Relaxed structures: Pnma GeSe(100) on P42/m La2Pd2O5(111)

4 cells of GeSe(100) on 1 of La2Pd2O5(111), with [021] along [01-1]; the film is strained by +3.3% and −3.1% in the plane and +0.0% along its normal. The learned potential PET-MAD placed the film on the substrate, for up to three pairs of terminations. DFT then relaxed up to 6 Å on each side of the interface, with the rest of the substrate held and the rest of the film rigid, and the same atoms of each slab alone.

The interface (40 Ge, 28 La, 70 O, 28 Pd and 40 Se atoms), relaxed in r2SCAN+rVV10:
206
Lattice="8.7221 0 0 -3.6094 7.9402 0 0 0 64.8" pbc="T T F"
O 2.802 5.791 6.74
Pd 4.208 4.443 6.989
O 5.643 3.039 7.135
O 8.484 0.263 7.392
Pd 0.96 5.567 7.39
La -0.772 2.573 7.709
O -0.981 5.249 7.825
La -1.779 7.686 7.965
O 1.832 2.181 8.147
O 0.895 7.363 8.487
La 3.405 7.009 8.728
La 4.401 1.968 8.771
O 3.735 4.332 8.956
O 6.673 1.37 9.22
Pd 1.823 3.843 9.341
O 5.803 6.361 9.63
Pd -1.403 4.967 9.778
O -0.077 3.438 9.946
O 2.731 0.411 10.283
Pd 0.525 6.916 10.455
O 1.975 5.474 10.592
Pd -2.762 7.912 10.925
O 4.819 2.516 11.028
La 7.063 1.944 11.442
La 4.443 4.841 11.353
O 4.051 7.467 11.391
O -1.814 4.572 11.741
O 0.91 1.63 12.112
La 0.759 4.247 12.389
La 3.365 1.37 12.486
O 0.151 6.668 12.47
O 3.008 3.679 12.823
Pd -1.77 6.217 12.953
O 5.81 0.726 13.232
Pd 3.687 7.253 13.38
O 5.052 5.764 13.59
O -0.84 2.756 13.863
Pd 0.525 1.267 14.073
O -1.598 7.794 14.221
Pd 5.982 2.303 14.5
O 1.204 4.841 14.63
O 4.061 1.853 14.983
La 0.847 7.15 14.966
La 3.453 4.273 15.064
O 3.302 6.891 15.341
O 6.023 3.954 15.724
La -2.851 6.571 16.001
O 0.151 1.052 16.082
La -0.245 3.694 16.099
O -0.601 6.003 16.436
Pd 6.952 0.601 16.565
O 2.201 3.05 16.845
Pd 3.687 1.637 16.993
O 5.052 0.148 17.203
O 4.273 5.08 17.476
Pd 5.638 3.591 17.686
O 7.124 2.178 17.834
Pd 2.372 4.628 18.113
O -2.406 7.165 18.242
La 0.847 1.534 18.579
O 0.451 4.177 18.596
La -0.156 6.597 18.677
O 3.302 1.274 18.954
O 2.413 6.278 19.337
La 5.871 0.955 19.614
O 5.264 3.376 19.695
La 4.868 6.018 19.712
O 8.121 0.387 20.049
Pd 3.343 2.925 20.178
O -1.408 5.374 20.457
Pd 0.077 3.961 20.605
O 1.442 2.472 20.815
O 0.664 7.404 21.089
Pd 2.029 5.915 21.299
O 3.514 4.502 21.447
Pd -1.237 6.952 21.726
O 6.316 1.549 21.855
La 5.96 3.858 22.192
O 5.564 6.501 22.209
La -0.156 0.981 22.29
O -0.307 3.599 22.567
O 2.413 0.662 22.95
La 2.262 3.279 23.227
La 4.868 0.402 23.325
O 1.655 5.7 23.308
O 4.512 2.711 23.662
Pd -0.266 5.249 23.791
O 3.704 7.698 24.07
Pd 5.19 6.285 24.218
O -2.167 4.796 24.428
O 0.664 1.788 24.701
Pd 2.029 0.299 24.911
O -0.095 6.826 25.059
Pd 7.485 1.335 25.339
O 2.707 3.873 25.468
O 5.564 0.885 25.822
La 2.351 6.182 25.805
La 4.957 3.305 25.903
O 4.805 5.936 26.175
O -1.205 2.975 26.541
La -1.368 5.634 26.828
O 1.672 0.114 26.908
La 1.262 2.712 26.937
O 0.879 5.041 27.295
Pd 4.877 7.59 27.387
O 3.725 2.054 27.741
Pd 5.214 0.652 27.857
O 2.983 7.15 28.021
O 5.784 4.084 28.285
Pd 7.224 2.637 28.526
O -0.045 1.187 28.697
Pd 3.857 3.69 28.931
O -1.072 6.281 29.049
O 1.987 3.179 29.406
La 2.446 0.631 29.506
La 1.231 5.536 29.538
O 4.843 0.105 29.854
O 3.771 5.43 30.083
La 3.698 7.901 30.328
La 6.173 5.024 30.443
O 7.098 2.462 30.565
O -2.78 7.328 31.095
O -0.316 4.736 31.152
Pd 2.192 3.303 31.591
Ge -0.272 3.071 31.789
Pd 4.926 0.961 31.915
O 2.603 1.102 31.932
Ge -2.094 7.902 32.686
Ge 1.502 7.009 33.398
Ge 4.752 4.829 33.488
Se 2.302 4.561 33.638
Se 8.165 0.386 33.661
Se 5.535 2.48 33.723
Se -0.857 6.171 33.757
Se 2.427 1.421 35.667
Se -0.589 3.397 35.765
Se 1.918 7.395 35.826
Se 5.032 5.304 35.934
Ge 4.814 1.869 36.118
Ge 4.457 7.781 36.128
Ge 1.78 3.695 36.251
Ge -1.215 5.697 36.363
Ge 7.099 1.851 38.787
Ge 4.016 3.836 38.787
Ge 0.933 5.821 38.787
Ge -2.15 7.806 38.787
Se 3.937 0.323 39.069
Se 0.854 2.308 39.069
Se 6.494 4.293 39.069
Se 3.411 6.278 39.069
Se 6.757 1.315 41.283
Se 3.674 3.3 41.283
Se 0.591 5.285 41.283
Se -2.492 7.27 41.283
Ge 4.279 0.859 41.565
Ge 1.196 2.845 41.565
Ge -1.887 4.83 41.565
Ge 3.753 6.815 41.565
Ge 2.129 0.892 44.244
Ge -0.954 2.877 44.244
Ge 4.685 4.862 44.244
Ge 1.603 6.847 44.244
Se 8.37 0.435 44.523
Se 5.287 2.42 44.523
Se 2.205 4.405 44.523
Se -0.878 6.39 44.523
Se 2.468 1.426 46.738
Se -0.615 3.411 46.738
Se 5.024 5.396 46.738
Se 1.941 7.382 46.738
Ge 4.948 1.883 47.017
Ge 1.865 3.868 47.017
Ge -1.217 5.853 47.017
Ge 4.422 7.838 47.017
Ge 7.099 1.851 49.696
Ge 4.016 3.836 49.696
Ge 0.933 5.821 49.696
Ge -2.15 7.806 49.696
Se 3.937 0.323 49.978
Se 0.854 2.308 49.978
Se 6.494 4.293 49.978
Se 3.411 6.278 49.978
Se 6.757 1.315 52.191
Se 3.674 3.3 52.191
Se 0.591 5.285 52.191
Se -2.492 7.27 52.191
Ge 4.279 0.859 52.474
Ge 1.196 2.845 52.474
Ge -1.887 4.83 52.474
Ge 3.753 6.815 52.474
Ge 2.122 0.879 55.282
Ge -0.961 2.864 55.282
Ge 4.678 4.849 55.282
Ge 1.595 6.834 55.282
Se 8.361 0.413 55.514
Se 5.278 2.398 55.514
Se 2.195 4.383 55.514
Se -0.888 6.369 55.514
Se 2.473 1.414 57.753
Se -0.61 3.399 57.753
Se 5.029 5.384 57.753
Se 1.946 7.369 57.753
Ge 4.949 1.878 57.988
Ge 1.867 3.863 57.988
Ge -1.216 5.848 57.988
Ge 4.423 7.833 57.988

The slab of P42/m La2Pd2O5(111) alone (28 La, 70 O and 28 Pd atoms), relaxed in r2SCAN+rVV10:
126
Lattice="8.7221 0 0 -3.6094 7.9402 0 0 0 38.4" pbc="T T F"
O 2.802 5.791 6.792
Pd 4.208 4.443 7.04
O 5.643 3.039 7.186
O 8.484 0.263 7.443
Pd 0.96 5.567 7.442
La -0.772 2.573 7.761
O -0.981 5.249 7.877
La -1.779 7.686 8.017
O 1.832 2.181 8.199
O 0.895 7.363 8.539
La 4.401 1.968 8.822
La 3.405 7.009 8.78
O 3.735 4.332 9.007
O 6.673 1.37 9.272
Pd 1.823 3.843 9.393
O 5.803 6.361 9.682
Pd -1.403 4.967 9.83
O -0.077 3.438 9.998
O 2.731 0.411 10.335
Pd 0.525 6.916 10.507
O 1.975 5.474 10.643
Pd -2.762 7.912 10.977
O 4.819 2.516 11.08
La 4.443 4.841 11.405
O 4.051 7.467 11.442
La 7.063 1.944 11.494
O -1.814 4.572 11.793
O 0.91 1.63 12.163
La 0.759 4.247 12.44
La 3.365 1.37 12.538
O 0.151 6.668 12.521
O 3.008 3.679 12.875
Pd -1.77 6.217 13.004
O 5.81 0.726 13.284
Pd 3.687 7.253 13.432
O 5.052 5.764 13.642
O -0.84 2.756 13.915
Pd 0.525 1.267 14.125
O -1.598 7.794 14.273
Pd 5.982 2.303 14.552
O 1.204 4.841 14.681
O 4.061 1.853 15.035
La 0.847 7.15 15.018
La 3.453 4.273 15.116
O 3.302 6.891 15.393
O 6.023 3.954 15.776
O 0.151 1.052 16.134
La -2.851 6.571 16.053
La -0.245 3.694 16.151
O -0.601 6.003 16.488
Pd 6.952 0.601 16.617
O 2.201 3.05 16.896
Pd 3.687 1.637 17.044
O 5.052 0.148 17.254
O 4.273 5.08 17.528
Pd 5.638 3.591 17.738
O 7.124 2.178 17.886
Pd 2.372 4.628 18.165
O -2.406 7.165 18.294
La 0.847 1.534 18.631
O 0.451 4.177 18.648
La -0.156 6.597 18.729
O 3.302 1.274 19.006
O 2.413 6.278 19.389
La 5.871 0.955 19.666
O 5.264 3.376 19.747
La 4.868 6.018 19.764
O 8.121 0.387 20.101
Pd 3.343 2.925 20.23
O -1.408 5.374 20.509
Pd 0.077 3.961 20.657
O 1.442 2.472 20.867
O 0.664 7.404 21.14
Pd 2.029 5.915 21.35
O 3.514 4.502 21.498
Pd -1.237 6.952 21.778
O 6.316 1.549 21.907
La 5.96 3.858 22.244
La -0.156 0.981 22.342
O 5.564 6.501 22.261
O -0.307 3.599 22.619
O 2.413 0.662 23.002
La 2.262 3.279 23.279
La 4.868 0.402 23.377
O 1.655 5.7 23.36
O 4.512 2.711 23.713
Pd -0.266 5.249 23.843
O 3.704 7.698 24.122
Pd 5.19 6.285 24.27
O -2.167 4.796 24.48
O 0.664 1.788 24.753
Pd 2.029 0.299 24.963
O -0.095 6.826 25.111
Pd 7.485 1.335 25.39
O 2.707 3.873 25.52
O 5.564 0.885 25.873
La 2.351 6.182 25.857
La 4.957 3.305 25.954
O 4.81 5.924 26.223
O -1.197 2.986 26.611
La -1.353 5.606 26.892
O 1.666 0.092 26.961
La 1.263 2.71 26.987
O 0.899 5.037 27.322
Pd 4.864 7.58 27.424
O 3.742 2.098 27.767
Pd 5.196 0.657 27.898
O 2.976 7.139 28.076
O 5.793 4.134 28.416
Pd 7.119 2.608 28.583
O -0.093 1.198 28.717
Pd 3.894 3.722 29.021
O -0.95 6.195 29.124
O 1.973 3.232 29.399
La 2.315 0.547 29.579
La 1.316 5.608 29.559
O 4.829 0.212 29.876
O 3.878 5.373 30.223
La 3.881 7.832 30.37
O 6.673 2.333 30.537
La -2.216 5.004 30.636
O -2.774 7.302 30.94
Pd 4.735 2.005 30.956
O 0.079 4.517 31.191
Pd 1.539 3.115 31.336
O 2.901 1.706 31.589

The strained slab of Pnma GeSe(100) alone (40 Ge and 40 Se atoms), relaxed in r2SCAN+rVV10:
80
Lattice="8.7221 0 0 -3.6094 7.9402 0 0 0 38.4" pbc="T T F"
Ge 2.163 0.938 6.878
Ge -0.92 2.924 6.878
Ge 4.72 4.907 6.878
Ge 1.636 6.893 6.878
Se 8.407 0.477 7.097
Se 5.325 2.461 7.098
Se 2.242 4.447 7.098
Se -0.842 6.432 7.097
Se 2.498 1.457 9.347
Se -0.586 3.441 9.347
Se 5.054 5.426 9.347
Se 1.971 7.412 9.347
Ge 4.978 1.922 9.583
Ge 1.895 3.907 9.583
Ge -1.188 5.892 9.582
Ge 4.451 7.876 9.582
Ge 7.141 1.888 12.354
Ge 4.058 3.873 12.354
Ge 0.975 5.858 12.354
Ge -2.108 7.843 12.354
Se 3.979 0.36 12.636
Se 0.897 2.345 12.636
Se 6.536 4.33 12.636
Se 3.453 6.315 12.636
Se 6.799 1.352 14.849
Se 3.716 3.337 14.849
Se 0.633 5.322 14.849
Se -2.45 7.307 14.849
Ge 4.321 0.896 15.132
Ge 1.238 2.881 15.132
Ge -1.844 4.866 15.132
Ge 3.795 6.851 15.132
Ge 2.171 0.929 17.811
Ge -0.912 2.914 17.811
Ge 4.728 4.899 17.811
Ge 1.645 6.884 17.811
Se 8.413 0.472 18.09
Se 5.33 2.457 18.09
Se 2.247 4.442 18.09
Se -0.836 6.427 18.09
Se 2.51 1.463 20.305
Se -0.573 3.448 20.305
Se 5.066 5.433 20.305
Se 1.984 7.418 20.305
Ge 4.991 1.92 20.584
Ge 1.908 3.905 20.584
Ge -1.175 5.89 20.584
Ge 4.464 7.875 20.584
Ge 7.141 1.888 23.262
Ge 4.058 3.873 23.262
Ge 0.975 5.858 23.262
Ge -2.108 7.843 23.262
Se 3.979 0.36 23.544
Se 0.897 2.345 23.544
Se 6.536 4.33 23.544
Se 3.453 6.315 23.544
Se 6.799 1.352 25.758
Se 3.716 3.337 25.758
Se 0.633 5.322 25.758
Se -2.45 7.307 25.758
Ge 4.321 0.896 26.04
Ge 1.238 2.881 26.04
Ge -1.844 4.866 26.04
Ge 3.795 6.851 26.04
Ge 2.164 0.915 28.848
Ge -0.919 2.9 28.848
Ge 4.72 4.885 28.848
Ge 1.637 6.87 28.848
Se 8.403 0.45 29.08
Se 5.321 2.435 29.08
Se 2.238 4.42 29.08
Se -0.845 6.405 29.08
Se 2.515 1.45 31.32
Se -0.568 3.435 31.32
Se 5.072 5.42 31.32
Se 1.989 7.405 31.32
Ge 4.992 1.914 31.554
Ge 1.909 3.899 31.554
Ge -1.174 5.884 31.554
Ge 4.465 7.87 31.554

The interface (40 Ge, 28 La, 70 O, 28 Pd and 40 Se atoms), relaxed in r2SCAN+rVV10:
206
Lattice="8.7221 0 0 -3.6094 7.9402 0 0 0 67.2" pbc="T T F"
O 0.717 3.894 7.498
Pd 2.218 2.658 7.817
O 3.487 1.183 8.105
Pd 0.774 5.421 8.702
O 8.538 0.168 8.805
La -0.552 2.5 9.122
O -1.21 5.074 9.212
La -1.597 7.539 9.165
O 1.776 2.288 9.725
O 1.005 7.118 9.876
La 4.319 1.987 10.169
La 3.472 6.974 10.211
O 3.752 4.376 10.38
O 6.591 1.392 10.492
Pd 1.842 3.96 10.841
O 5.819 6.354 11.031
Pd -1.459 4.928 11.192
O -0.085 3.453 11.385
O 2.781 0.401 11.57
Pd 0.554 6.881 11.843
O 2.034 5.534 12.067
Pd -2.726 7.931 12.266
O 4.829 2.482 12.454
La 4.461 4.813 12.742
La 7.06 1.942 12.813
O 4.079 7.489 12.752
O -1.8 4.568 13.156
O 0.91 1.63 13.503
La 0.759 4.247 13.78
La 3.365 1.37 13.877
O 0.151 6.668 13.861
O 3.008 3.679 14.214
Pd -1.77 6.217 14.344
O 5.81 0.726 14.623
Pd 3.687 7.253 14.771
O 5.052 5.764 14.981
O -0.84 2.756 15.254
Pd 0.525 1.267 15.464
O -1.598 7.794 15.612
Pd 5.982 2.303 15.891
O 1.204 4.841 16.021
O 4.061 1.853 16.374
La 0.847 7.15 16.358
La 3.453 4.273 16.455
O 3.302 6.891 16.732
O 6.023 3.954 17.116
La -2.851 6.571 17.392
O 0.151 1.052 17.474
La -0.245 3.694 17.49
O -0.601 6.003 17.827
Pd 6.952 0.601 17.956
O 2.201 3.05 18.236
Pd 3.687 1.637 18.384
O 5.052 0.148 18.594
O 4.273 5.08 18.867
Pd 5.638 3.591 19.077
O 7.124 2.178 19.225
Pd 2.372 4.628 19.504
O -2.406 7.165 19.634
La 0.847 1.534 19.97
O 0.451 4.177 19.987
La -0.156 6.597 20.068
O 3.302 1.274 20.345
O 2.413 6.278 20.728
La 5.871 0.955 21.005
O 5.264 3.376 21.086
La 4.868 6.018 21.103
O 8.121 0.387 21.44
Pd 3.343 2.925 21.569
O -1.408 5.374 21.849
Pd 0.077 3.961 21.997
O 1.442 2.472 22.207
O 0.664 7.404 22.48
Pd 2.029 5.915 22.69
O 3.514 4.502 22.838
Pd -1.237 6.952 23.117
O 6.316 1.549 23.246
La 5.96 3.858 23.583
O 5.564 6.501 23.6
La -0.156 0.981 23.681
O -0.307 3.599 23.958
O 2.413 0.662 24.341
La 2.262 3.279 24.618
La 4.868 0.402 24.716
O 1.655 5.7 24.699
O 4.512 2.711 25.053
Pd -0.266 5.249 25.182
O 3.704 7.698 25.461
Pd 5.19 6.285 25.609
O -2.167 4.796 25.819
O 0.664 1.788 26.093
Pd 2.029 0.299 26.303
O -0.095 6.826 26.451
Pd 7.485 1.335 26.73
O 2.707 3.873 26.859
O 5.564 0.885 27.213
La 2.351 6.182 27.196
La 4.957 3.305 27.294
O 4.802 5.919 27.575
O -1.214 3.023 27.875
O 1.649 0.064 28.331
La 1.252 2.72 28.319
La -1.351 5.601 28.267
O 0.9 5.061 28.669
Pd 4.836 7.564 28.797
O 3.687 2.046 29.029
Pd 5.162 0.668 29.218
O 2.942 7.13 29.516
O 5.743 4.132 29.724
Pd 7.173 2.686 29.849
O -0.11 1.24 30.002
Pd 3.829 3.569 30.341
O -0.903 6.088 30.632
O 1.925 3.136 30.764
La 2.252 0.556 30.858
La 1.394 5.537 30.894
O 4.693 0.33 31.152
O 3.718 5.078 31.723
La 7.322 0.202 31.801
O 6.944 2.565 31.811
La 6.142 5.031 31.944
O -2.923 7.388 32.121
Pd 4.877 1.886 32.511
O 1.873 6.697 33.196
Pd 2.959 3.84 33.328
Ge 3.972 0.02 33.804
O 5.399 3.421 33.84
Ge 2.641 5.815 34.633
Ge -0.019 1.889 34.836
Se 2.441 2.295 35.074
Se -0.523 4.379 35.148
Se 5.1 6.4 35.159
Ge 5.843 4.136 35.339
Se 5.819 0.397 35.396
Se 2.215 5.338 37.237
Se -0.829 7.398 37.3
Se -0.262 1.488 37.377
Ge 2.668 2.921 37.524
Se 5.234 3.345 37.501
Ge -0.228 5.067 37.74
Ge 5.986 0.912 37.808
Ge -3.191 7.022 37.793
Ge 3.745 0.967 40.375
Ge 0.662 2.952 40.375
Ge 6.301 4.937 40.375
Ge 3.219 6.922 40.375
Se 1.272 0.507 40.657
Se 6.911 2.492 40.657
Se 3.828 4.477 40.657
Se 0.745 6.462 40.657
Se 4.092 1.5 42.871
Se 1.009 3.485 42.871
Se -2.074 5.47 42.871
Se 3.565 7.455 42.871
Ge 6.564 1.959 43.153
Ge 3.481 3.944 43.153
Ge 0.398 5.929 43.153
Ge -2.685 7.914 43.153
Ge 0.005 1.918 45.832
Ge 5.645 3.903 45.832
Ge 2.562 5.888 45.832
Ge -0.521 7.873 45.832
Se 5.56 0.395 46.111
Se 2.478 2.38 46.111
Se -0.605 4.365 46.111
Se 5.034 6.35 46.111
Se -0.341 1.388 48.326
Se 5.298 3.373 48.326
Se 2.216 5.358 48.326
Se -0.867 7.343 48.326
Ge 5.909 0.926 48.605
Ge 2.826 2.911 48.605
Ge -0.257 4.896 48.605
Ge 5.383 6.881 48.605
Ge 3.745 0.967 51.283
Ge 0.662 2.952 51.283
Ge 6.301 4.937 51.283
Ge 3.219 6.922 51.283
Se 1.272 0.507 51.565
Se 6.911 2.492 51.565
Se 3.828 4.477 51.565
Se 0.745 6.462 51.565
Se 4.092 1.5 53.779
Se 1.009 3.485 53.779
Se -2.074 5.47 53.779
Se 3.565 7.455 53.779
Ge 6.564 1.959 54.061
Ge 3.481 3.944 54.061
Ge 0.398 5.929 54.061
Ge -2.685 7.914 54.061
Ge 0.015 1.93 56.869
Ge 5.654 3.915 56.869
Ge 2.571 5.9 56.869
Ge -0.512 7.885 56.869
Se 5.576 0.413 57.102
Se 2.494 2.397 57.102
Se -0.589 4.383 57.102
Se 5.05 6.368 57.102
Se -0.327 1.389 59.341
Se 5.312 3.374 59.341
Se 2.229 5.359 59.341
Se -0.854 7.344 59.341
Ge 5.914 0.927 59.575
Ge 2.832 2.912 59.575
Ge -0.251 4.898 59.575
Ge 5.388 6.883 59.575

The slab of P42/m La2Pd2O5(111) alone (28 La, 70 O and 28 Pd atoms), relaxed in r2SCAN+rVV10:
126
Lattice="8.7221 0 0 -3.6094 7.9402 0 0 0 40.32" pbc="T T F"
O 0.717 3.894 7.122
Pd 2.218 2.658 7.441
O 3.487 1.183 7.729
Pd 0.774 5.421 8.326
O 8.538 0.168 8.429
La -0.552 2.5 8.746
O -1.21 5.074 8.835
La -1.597 7.539 8.789
O 1.776 2.288 9.349
O 1.005 7.118 9.5
La 4.319 1.987 9.793
La 3.472 6.974 9.835
O 3.752 4.376 10.004
O 6.591 1.392 10.116
Pd 1.842 3.96 10.464
O 5.819 6.354 10.655
Pd -1.459 4.928 10.816
O -0.085 3.453 11.009
O 2.781 0.401 11.194
Pd 0.554 6.881 11.466
O 2.034 5.534 11.691
Pd -2.726 7.931 11.89
O 4.829 2.482 12.078
La 7.06 1.942 12.437
La 4.461 4.813 12.366
O 4.079 7.489 12.376
O -1.8 4.568 12.78
O 0.91 1.63 13.127
La 0.759 4.247 13.404
La 3.365 1.37 13.501
O 0.151 6.668 13.485
O 3.008 3.679 13.838
Pd -1.77 6.217 13.968
O 5.81 0.726 14.247
Pd 3.687 7.253 14.395
O 5.052 5.764 14.605
O -0.84 2.756 14.878
Pd 0.525 1.267 15.088
O -1.598 7.794 15.236
Pd 5.982 2.303 15.515
O 1.204 4.841 15.645
O 4.061 1.853 15.998
La 0.847 7.15 15.982
La 3.453 4.273 16.079
O 3.302 6.891 16.356
O 6.023 3.954 16.739
La -2.851 6.571 17.016
O 0.151 1.052 17.097
La -0.245 3.694 17.114
O -0.601 6.003 17.451
Pd 6.952 0.601 17.58
O 2.201 3.05 17.86
Pd 3.687 1.637 18.008
O 5.052 0.148 18.218
O 4.273 5.08 18.491
Pd 5.638 3.591 18.701
O 7.124 2.178 18.849
Pd 2.372 4.628 19.128
O -2.406 7.165 19.257
La 0.847 1.534 19.594
O 0.451 4.177 19.611
La -0.156 6.597 19.692
O 3.302 1.274 19.969
O 2.413 6.278 20.352
La 5.871 0.955 20.629
O 5.264 3.376 20.71
La 4.868 6.018 20.727
O 8.121 0.387 21.064
Pd 3.343 2.925 21.193
O -1.408 5.374 21.472
Pd 0.077 3.961 21.62
O 1.442 2.472 21.83
O 0.664 7.404 22.104
Pd 2.029 5.915 22.314
O 3.514 4.502 22.462
Pd -1.237 6.952 22.741
O 6.316 1.549 22.87
La 5.96 3.858 23.207
O 5.564 6.501 23.224
La -0.156 0.981 23.305
O -0.307 3.599 23.582
O 2.413 0.662 23.965
La 2.262 3.279 24.242
La 4.868 0.402 24.34
O 1.655 5.7 24.323
O 4.512 2.711 24.677
Pd -0.266 5.249 24.806
O 3.704 7.698 25.085
Pd 5.19 6.285 25.233
O -2.167 4.796 25.443
O 0.664 1.788 25.716
Pd 2.029 0.299 25.927
O -0.095 6.826 26.074
Pd 7.485 1.335 26.354
O 2.707 3.873 26.483
O 5.564 0.885 26.837
La 2.351 6.182 26.82
La 4.957 3.305 26.918
O 4.8 5.922 27.2
O -1.205 2.99 27.557
La 1.254 2.731 27.95
La -1.349 5.607 27.863
O 1.642 0.068 27.962
O 0.883 5.062 28.251
Pd 4.829 7.563 28.438
O 3.677 2.045 28.652
Pd 5.156 0.684 28.859
O 2.923 7.147 29.134
O 5.794 4.118 29.329
Pd 7.151 2.63 29.517
O -0.116 1.203 29.678
Pd 3.862 3.616 29.878
O -0.874 6.152 30.209
O 1.963 3.19 30.355
La 2.243 0.556 30.456
La 1.403 5.585 30.502
O 4.715 0.453 30.823
O 3.947 5.306 30.984
La 7.311 0.028 31.506
O 6.874 2.465 31.509
La 6.276 5.057 31.568
O -2.82 7.378 31.88
Pd 4.905 2.162 31.994
O 2.223 6.393 32.594
Pd 3.515 4.936 32.872
O 5.003 3.683 33.193

The interface (40 Ge, 28 La, 70 O, 28 Pd and 40 Se atoms), relaxed in r2SCAN+rVV10:
206
Lattice="8.7221 0 0 -3.6094 7.9402 0 0 0 64.8" pbc="T T F"
O 1.036 7.301 6.582
La 4.372 1.736 6.905
O 3.627 4.172 6.946
La 3.271 6.925 6.969
O 6.591 1.229 7.15
Pd 1.717 3.953 7.472
O 5.731 6.333 7.644
Pd -1.478 5.031 7.87
O -0.136 3.598 8.082
O 2.754 0.499 8.289
Pd 0.49 6.939 8.475
O 2.005 5.585 8.646
Pd -2.757 7.9 8.857
O 4.846 2.428 9.013
La 7.134 1.928 9.314
La 4.449 4.757 9.31
O 4.048 7.443 9.365
O -1.865 4.557 9.822
O 0.906 1.617 10.114
La 0.736 4.249 10.405
La 3.347 1.352 10.522
O 0.102 6.663 10.484
O 3.002 3.665 10.826
Pd -1.807 6.212 10.987
O 5.835 0.732 11.237
Pd 3.677 7.252 11.382
O 5.028 5.764 11.608
O -0.84 2.756 11.867
Pd 0.525 1.267 12.077
O -1.598 7.794 12.225
Pd 5.982 2.303 12.504
O 1.204 4.841 12.633
O 4.061 1.853 12.987
La 0.847 7.15 12.97
La 3.453 4.273 13.068
O 3.302 6.891 13.345
O 6.023 3.954 13.728
La -2.851 6.571 14.005
O 0.151 1.052 14.086
La -0.245 3.694 14.103
O -0.601 6.003 14.44
Pd 6.952 0.601 14.569
O 2.201 3.05 14.848
Pd 3.687 1.637 14.996
O 5.052 0.148 15.206
O 4.273 5.08 15.48
Pd 5.638 3.591 15.69
O 7.124 2.178 15.838
Pd 2.372 4.628 16.117
O -2.406 7.165 16.246
La 0.847 1.534 16.583
O 0.451 4.177 16.6
La -0.156 6.597 16.681
O 3.302 1.274 16.958
O 2.413 6.278 17.341
La 5.871 0.955 17.618
O 5.264 3.376 17.699
La 4.868 6.018 17.716
O 8.121 0.387 18.053
Pd 3.343 2.925 18.182
O -1.408 5.374 18.461
Pd 0.077 3.961 18.609
O 1.442 2.472 18.819
O 0.664 7.404 19.092
Pd 2.029 5.915 19.302
O 3.514 4.502 19.45
Pd -1.237 6.952 19.73
O 6.316 1.549 19.859
La 5.96 3.858 20.196
O 5.564 6.501 20.213
La -0.156 0.981 20.294
O -0.307 3.599 20.571
O 2.413 0.662 20.954
La 2.262 3.279 21.231
La 4.868 0.402 21.328
O 1.655 5.7 21.312
O 4.512 2.711 21.665
Pd -0.266 5.249 21.795
O 3.704 7.698 22.074
Pd 5.19 6.285 22.222
O -2.167 4.796 22.432
O 0.664 1.788 22.705
Pd 2.029 0.299 22.915
O -0.095 6.826 23.063
Pd 7.485 1.335 23.343
O 2.707 3.873 23.472
O 5.564 0.885 23.826
La 2.351 6.182 23.809
La 4.957 3.305 23.906
O 4.805 5.923 24.183
O -1.196 2.986 24.567
La -1.347 5.603 24.844
O 1.655 0.084 24.925
La 1.259 2.726 24.941
O 0.902 5.035 25.278
Pd 4.846 7.573 25.408
O 3.704 2.082 25.687
Pd 5.19 0.669 25.835
O 2.95 7.125 26.052
O 5.788 4.103 26.331
Pd 7.146 2.607 26.538
O -0.114 1.182 26.703
Pd 3.886 3.652 26.956
O -0.903 6.197 27.082
La 2.354 0.554 27.362
O 1.953 3.22 27.366
La 1.371 5.655 27.502
O 4.809 0.316 27.802
O 3.94 5.286 28.216
La 6.358 5.046 28.534
O 6.77 2.412 28.564
La 3.732 7.917 28.609
O -2.68 7.352 28.945
Pd 4.849 1.975 29.052
Pd 1.571 3 29.326
O 0.062 4.385 29.253
O 2.924 1.508 29.541
O 2.19 6.336 29.898
Pd 3.498 4.858 30.218
O 5.072 3.539 30.298
Pd 0.392 5.914 30.623
O 7.981 0.791 30.689
La 1.453 0.276 30.993
La -1.33 2.927 30.985
O 1.187 2.741 31.28
O -1.499 5.541 31.259
Ge 2.308 3.837 32.23
Ge -0.714 6.128 32.928
Se 3.2 1.948 33.607
Ge 5.602 2.531 33.644
Se 0.14 3.994 33.731
Ge -0.059 0.597 33.795
Se 5.605 6.077 33.767
Se 6.25 0.132 33.857
Se 2.914 5.087 35.87
Se -0.177 7.056 35.884
Se 5.977 3.12 36.051
Se 0.363 1.14 36.173
Ge 2.881 1.478 36.28
Ge -0.246 3.617 36.321
Ge 5.264 5.555 36.355
Ge 2.242 7.414 36.376
Ge 5.042 1.637 38.978
Ge 1.959 3.622 38.978
Ge -1.123 5.607 38.978
Ge 4.516 7.592 38.978
Se 1.881 0.109 39.26
Se 7.52 2.094 39.26
Se 4.437 4.079 39.26
Se 1.354 6.064 39.26
Se 4.7 1.101 41.474
Se 1.617 3.086 41.474
Se -1.466 5.071 41.474
Se 4.174 7.056 41.474
Ge 2.223 0.646 41.756
Ge -0.86 2.631 41.756
Ge 4.779 4.616 41.756
Ge 1.696 6.601 41.756
Ge 0.073 0.678 44.435
Ge 5.712 2.663 44.435
Ge 2.629 4.648 44.435
Ge -0.454 6.633 44.435
Se 6.314 0.221 44.714
Se 3.231 2.206 44.714
Se 0.148 4.191 44.714
Se 5.788 6.177 44.714
Se 0.412 1.212 46.929
Se 6.051 3.197 46.929
Se 2.968 5.182 46.929
Se -0.115 7.168 46.929
Ge 2.892 1.669 47.208
Ge -0.191 3.654 47.208
Ge 5.448 5.639 47.208
Ge 2.365 7.624 47.208
Ge 5.042 1.637 49.886
Ge 1.959 3.622 49.886
Ge -1.123 5.607 49.886
Ge 4.516 7.592 49.886
Se 1.881 0.109 50.168
Se 7.52 2.094 50.168
Se 4.437 4.079 50.168
Se 1.354 6.064 50.168
Se 4.7 1.101 52.382
Se 1.617 3.086 52.382
Se -1.466 5.071 52.382
Se 4.174 7.056 52.382
Ge 2.223 0.646 52.664
Ge -0.86 2.631 52.664
Ge 4.779 4.616 52.664
Ge 1.696 6.601 52.664
Ge 0.065 0.665 55.472
Ge 5.705 2.65 55.472
Ge 2.622 4.635 55.472
Ge -0.461 6.62 55.472
Se 6.305 0.2 55.705
Se 3.222 2.184 55.705
Se 0.139 4.17 55.705
Se 5.778 6.155 55.705
Se 0.417 1.2 57.944
Se 6.056 3.185 57.944
Se 2.973 5.17 57.944
Se -0.11 7.155 57.944
Ge 2.893 1.664 58.178
Ge -0.19 3.649 58.178
Ge 5.449 5.634 58.178
Ge 2.367 7.619 58.178
